Relaxed crystal structures

ThCo2P2 (P4/nmm), relaxed in r2SCAN:
{"group": "P4/nmm", "origin": 2, "cell": {"a": 4.028, "c": 9.043}, "sites": [["Th", "2c", 0.25, 0.25, 0.2494], ["Co", "2a", 0.75, 0.25, 0], ["Co", "2c", 0.25, 0.25, 0.6084], ["P", "2b", 0.75, 0.25, 0.5], ["P", "2c", 0.25, 0.25, 0.8702]]}

ThCo2Ge2 (I4/mmm), relaxed in r2SCAN:
{"group": "I4/mmm", "cell": {"a": 4.163, "c": 9.625}, "sites": [["Th", "2a", 0, 0, 0], ["Co", "4d", 0, 0.5, 0.25], ["Ge", "4e", 0, 0, 0.3638]]}

ThCo2Ge2 (I4/mmm), relaxed in PBE:
{"group": "I4/mmm", "cell": {"a": 4.154, "c": 9.773}, "sites": [["Th", "2a", 0, 0, 0], ["Co", "4d", 0, 0.5, 0.25], ["Ge", "4e", 0, 0, 0.3656]]}

ThCoAl (P-62m), relaxed in r2SCAN:
{"group": "P-62m", "cell": {"a": 6.96, "c": 4.03}, "sites": [["Th", "3g", 0.5778, 0, 0.5], ["Al", "3f", 0.2248, 0, 0], ["Co", "2c", "1/3", "2/3", 0], ["Co", "1b", 0, 0, 0.5]]}

Th3Mn2Co3Al (Amm2), relaxed in r2SCAN:
{"group": "Amm2", "cell": {"a": 3.881, "b": 12.316, "c": 7.095}, "sites": [["Th", "2b", 0.5, 0, 0.58], ["Th", "4e", 0.5, 0.288, 0.7118], ["Al", "2a", 0, 0, 0.2244], ["Mn", "4d", 0, 0.1118, 0.892], ["Co", "4d", 0, 0.335, -0.0101], ["Co", "2b", 0.5, 0, -0.0064]]}

ThMn2CoGe (I4mm), relaxed in r2SCAN:
{"group": "I4mm", "cell": {"a": 4.098, "c": 10.697}, "sites": [["Th", "2a", 0, 0, 0.023], ["Mn", "4b", 0, 0.5, 0.2591], ["Ge", "2a", 0, 0, 0.4069], ["Co", "2a", 0, 0, 0.6338]]}

ThMnCoGe2 (P4/nmm), relaxed in r2SCAN:
{"group": "P4/nmm", "origin": 2, "cell": {"a": 4.152, "c": 10.242}, "sites": [["Th", "2c", 0.25, 0.25, 0.272], ["Mn", "2a", 0.75, 0.25, 0], ["Co", "2c", 0.25, 0.25, 0.6149], ["Ge", "2b", 0.75, 0.25, 0.5], ["Ge", "2c", 0.25, 0.25, 0.8473]]}

ThMnCoGe2 (I4/mmm), relaxed in r2SCAN:
{"group": "I4/mmm", "cell": {"a": 4.144, "c": 20.807}, "sites": [["Th", "4e", 0, 0, 0.363], ["Mn", "4c", 0, 0.5, 0], ["Co", "4e", 0, 0, 0.1925], ["Ge", "4d", 0, 0.5, 0.25], ["Ge", "4e", 0, 0, 0.0795]]}

ThMnCoAs2 (I4/mmm), relaxed in r2SCAN:
{"group": "I4/mmm", "cell": {"a": 4.195, "c": 20.222}, "sites": [["Th", "4e", 0, 0, 0.3634], ["Mn", "4c", 0, 0.5, 0], ["Co", "4e", 0, 0, 0.1983], ["As", "4d", 0, 0.5, 0.25], ["As", "4e", 0, 0, 0.0822]]}

ThMnCoSi2 (I4/mmm), relaxed in r2SCAN:
{"group": "I4/mmm", "cell": {"a": 4.045, "c": 20.228}, "sites": [["Th", "4e", 0, 0, 0.3668], ["Mn", "4c", 0, 0.5, 0], ["Co", "4e", 0, 0, 0.1929], ["Si", "4d", 0, 0.5, 0.25], ["Si", "4e", 0, 0, 0.0777]]}

ThMnCoP2 (I4/mmm), relaxed in r2SCAN:
{"group": "I4/mmm", "cell": {"a": 4.055, "c": 19.466}, "sites": [["Th", "4e", 0, 0, 0.3639], ["Mn", "4c", 0, 0.5, 0], ["Co", "4e", 0, 0, 0.2002], ["P", "4d", 0, 0.5, 0.25], ["P", "4e", 0, 0, 0.0818]]}

ThMnCoSn2 (I4/mmm), relaxed in r2SCAN:
{"group": "I4/mmm", "cell": {"a": 4.35, "c": 22.432}, "sites": [["Th", "4e", 0, 0, 0.3638], ["Mn", "4c", 0, 0.5, 0], ["Co", "4e", 0, 0, 0.1891], ["Sn", "4d", 0, 0.5, 0.25], ["Sn", "4e", 0, 0, 0.0786]]}

ThMnCoSb2 (I4/mmm), relaxed in r2SCAN:
{"group": "I4/mmm", "cell": {"a": 4.419, "c": 21.641}, "sites": [["Th", "4e", 0, 0, 0.3654], ["Mn", "4c", 0, 0.5, 0], ["Co", "4e", 0, 0, 0.1955], ["Sb", "4d", 0, 0.5, 0.25], ["Sb", "4e", 0, 0, 0.0813]]}
